Relaxed surfaces of NiSi (Pnma)

Miller indices refer to the conventional cell with roughly a = 5.1 Å, b = 3.3 Å, c = 5.6 Å. A slab's termination, or an adsorbate's site, needn't be the most stable one. Unless it was free, the lattice is the bulk crystal's, which may come from another functional.

A (011) slab (12 Ni and 12 Si atoms), relaxed in RPBE:
24
Lattice="5.2165 0 0 0 6.6 0 0 0 21.7066" pbc="T T F"
Si 3.5 0.637 7.148
Si 4.325 3.937 7.148
Ni 0 1.955 7.922
Ni 2.608 5.255 7.922
Ni 2.676 2.604 8.146
Ni 5.149 5.904 8.146
Si 1.652 0.636 8.864
Si 0.956 3.936 8.864
Si 4.249 2.459 9.925
Si 3.576 5.759 9.925
Ni 0.04 0.5 10.706
Ni 2.568 3.8 10.706
Ni 2.649 1.076 11.001
Ni 5.176 4.376 11.001
Si 0.967 2.417 11.781
Si 1.641 5.716 11.781
Si 4.26 0.939 12.843
Si 3.564 4.239 12.843
Ni 2.54 2.272 13.561
Ni 0.068 5.572 13.561
Ni 0 2.921 13.785
Ni 2.608 6.221 13.785
Si 0.892 0.938 14.558
Si 1.717 4.238 14.558

A (011) slab with H added as an adsorbate (1 H, 24 Ni and 24 Si atoms), relaxed in RPBE with the first 24 atoms held:
49
Lattice="5.2165 6.6 0 -5.2165 6.6 0 0 0 21.7066" pbc="T T F"
Si -0.892 3.937 5.898
Si -1.717 7.237 5.898
Si 3.5 7.237 5.898
Si -0.892 10.537 5.898
Ni 0 1.955 6.672
Ni -2.608 5.255 6.672
Ni 2.608 5.255 6.672
Ni 0 8.555 6.672
Ni -0.068 5.904 6.896
Ni -2.54 9.204 6.896
Ni 2.676 9.204 6.896
Ni -0.068 12.504 6.896
Si 0.956 3.936 7.614
Si -3.564 7.236 7.614
Si 1.652 7.236 7.614
Si 0.956 10.536 7.614
Si -0.967 2.459 8.675
Si -1.641 5.759 8.675
Si 3.576 5.759 8.675
Si -0.967 9.059 8.675
Ni 0.04 0.5 9.456
Ni -2.649 3.8 9.456
Ni 2.568 3.8 9.456
Ni 0.04 7.1 9.456
Ni 2.65 7.676 9.747
Ni -0.046 4.369 9.758
Ni -2.567 7.675 9.755
Ni -0.038 10.976 9.755
Si 0.974 2.414 10.539
Si -3.575 5.723 10.532
Si 1.639 5.714 10.52
Si 0.976 9.022 10.509
Si -1.67 4.224 11.602
Si -0.934 7.545 11.631
Si 4.243 7.55 11.6
Si -1.673 10.85 11.594
Ni 0.058 5.564 12.289
Ni -2.671 8.875 12.327
Ni 0.058 12.178 12.3
Ni 2.511 8.868 12.356
Ni -0.003 2.92 12.536
Ni -2.606 6.22 12.535
Ni 2.595 6.222 12.526
Ni 0.002 9.536 12.484
Si 1.698 4.258 13.304
Si -4.323 7.536 13.297
Si 1.7 10.834 13.302
Si 0.897 7.511 13.397
H 0.474 7.538 14.841

A (011) slab with H added as an adsorbate (1 H, 24 Ni and 24 Si atoms), relaxed in RPBE with the first 24 atoms held:
49
Lattice="5.2165 6.6 0 -5.2165 6.6 0 0 0 21.7066" pbc="T T F"
Si -0.892 3.937 5.898
Si -1.717 7.237 5.898
Si 3.5 7.237 5.898
Si -0.892 10.537 5.898
Ni 0 1.955 6.672
Ni -2.608 5.255 6.672
Ni 2.608 5.255 6.672
Ni 0 8.555 6.672
Ni -0.068 5.904 6.896
Ni -2.54 9.204 6.896
Ni 2.676 9.204 6.896
Ni -0.068 12.504 6.896
Si 0.956 3.936 7.614
Si -3.564 7.236 7.614
Si 1.652 7.236 7.614
Si 0.956 10.536 7.614
Si -0.967 2.459 8.675
Si -1.641 5.759 8.675
Si 3.576 5.759 8.675
Si -0.967 9.059 8.675
Ni 0.04 0.5 9.456
Ni -2.649 3.8 9.456
Ni 2.568 3.8 9.456
Ni 0.04 7.1 9.456
Ni -0.038 4.371 9.745
Ni -2.566 7.667 9.759
Ni 2.648 7.672 9.759
Ni -0.039 10.972 9.762
Si 0.971 2.413 10.53
Si 1.633 5.717 10.528
Si -3.59 5.713 10.56
Si 0.977 9.028 10.554
Si -1.652 4.233 11.569
Si -0.946 7.547 11.615
Si 4.275 7.51 11.605
Si -1.666 10.825 11.562
Ni 0.068 5.569 12.301
Ni -2.677 8.864 12.31
Ni 2.563 8.866 12.314
Ni 0.056 12.138 12.366
Ni -0.001 2.906 12.523
Ni -2.597 6.204 12.538
Ni 2.609 6.207 12.524
Ni 0.015 9.549 12.574
Si 1.703 4.229 13.299
Si -4.307 7.513 13.321
Si 0.922 7.55 13.306
Si -3.311 4.204 13.514
H 0.066 10.898 13.583

A (011) slab with S added as an adsorbate (24 Ni, 1 S and 24 Si atoms), relaxed in RPBE with the first 24 atoms held:
49
Lattice="5.2165 6.6 0 -5.2165 6.6 0 0 0 21.7066" pbc="T T F"
Si -0.892 3.937 5.898
Si -1.717 7.237 5.898
Si 3.5 7.237 5.898
Si -0.892 10.537 5.898
Ni 0 1.955 6.672
Ni -2.608 5.255 6.672
Ni 2.608 5.255 6.672
Ni 0 8.555 6.672
Ni -0.068 5.904 6.896
Ni -2.54 9.204 6.896
Ni 2.676 9.204 6.896
Ni -0.068 12.504 6.896
Si 0.956 3.936 7.614
Si -3.564 7.236 7.614
Si 1.652 7.236 7.614
Si 0.956 10.536 7.614
Si -0.967 2.459 8.675
Si -1.641 5.759 8.675
Si 3.576 5.759 8.675
Si -0.967 9.059 8.675
Ni 0.04 0.5 9.456
Ni -2.649 3.8 9.456
Ni 2.568 3.8 9.456
Ni 0.04 7.1 9.456
Ni -0.038 4.388 9.718
Ni -2.58 7.698 9.747
Ni 2.644 7.692 9.732
Ni -0.044 10.957 9.731
Si -3.549 5.711 10.46
Si 1.644 5.728 10.512
Si 0.938 2.445 10.563
Si 0.994 9.022 10.57
Si -1.627 4.201 11.633
Si -0.925 7.59 11.578
Si 4.223 7.61 11.62
Si -1.682 10.819 11.579
Ni 0.026 12.21 12.092
Ni 0.079 5.578 12.272
Ni -2.704 8.868 12.322
Ni -2.544 6.239 12.425
Ni 2.597 6.238 12.517
Ni 2.535 8.933 12.485
Ni -0.006 9.534 12.561
Ni 0.013 2.867 12.654
Si 1.713 4.248 13.297
Si -4.296 7.379 13.338
Si 0.872 7.532 13.322
Si 1.578 10.99 13.304
S -3.203 5.964 14.819

A (011) slab with S added as an adsorbate (24 Ni, 1 S and 24 Si atoms), relaxed in RPBE with the first 24 atoms held:
49
Lattice="5.2165 6.6 0 -5.2165 6.6 0 0 0 21.7066" pbc="T T F"
Si -0.892 3.937 5.898
Si -1.717 7.237 5.898
Si 3.5 7.237 5.898
Si -0.892 10.537 5.898
Ni 0 1.955 6.672
Ni -2.608 5.255 6.672
Ni 2.608 5.255 6.672
Ni 0 8.555 6.672
Ni -0.068 5.904 6.896
Ni -2.54 9.204 6.896
Ni 2.676 9.204 6.896
Ni -0.068 12.504 6.896
Si 0.956 3.936 7.614
Si -3.564 7.236 7.614
Si 1.652 7.236 7.614
Si 0.956 10.536 7.614
Si -0.967 2.459 8.675
Si -1.641 5.759 8.675
Si 3.576 5.759 8.675
Si -0.967 9.059 8.675
Ni 0.04 0.5 9.456
Ni -2.649 3.8 9.456
Ni 2.568 3.8 9.456
Ni 0.04 7.1 9.456
Ni -0.032 4.38 9.746
Ni -0.029 10.974 9.731
Ni -2.565 7.675 9.773
Ni 2.646 7.657 9.755
Si -3.58 5.721 10.53
Si 0.97 9.007 10.525
Si 0.969 2.434 10.579
Si 1.605 5.714 10.594
Si -1.637 4.205 11.542
Si -0.918 7.495 11.625
Si 4.274 7.497 11.598
Si -1.636 10.813 11.575
Ni 2.564 8.842 12.277
Ni 0.09 12.132 12.316
Ni -2.635 8.862 12.354
Ni 0.041 5.519 12.472
Ni -2.576 6.17 12.52
Ni 0.024 9.488 12.532
Ni -0.028 2.862 12.614
Ni 2.638 6.166 12.56
Si -4.26 7.492 13.253
Si 0.959 7.513 13.314
Si 1.745 10.789 13.305
Si 1.868 4.19 13.522
S -0.071 4.23 14.461
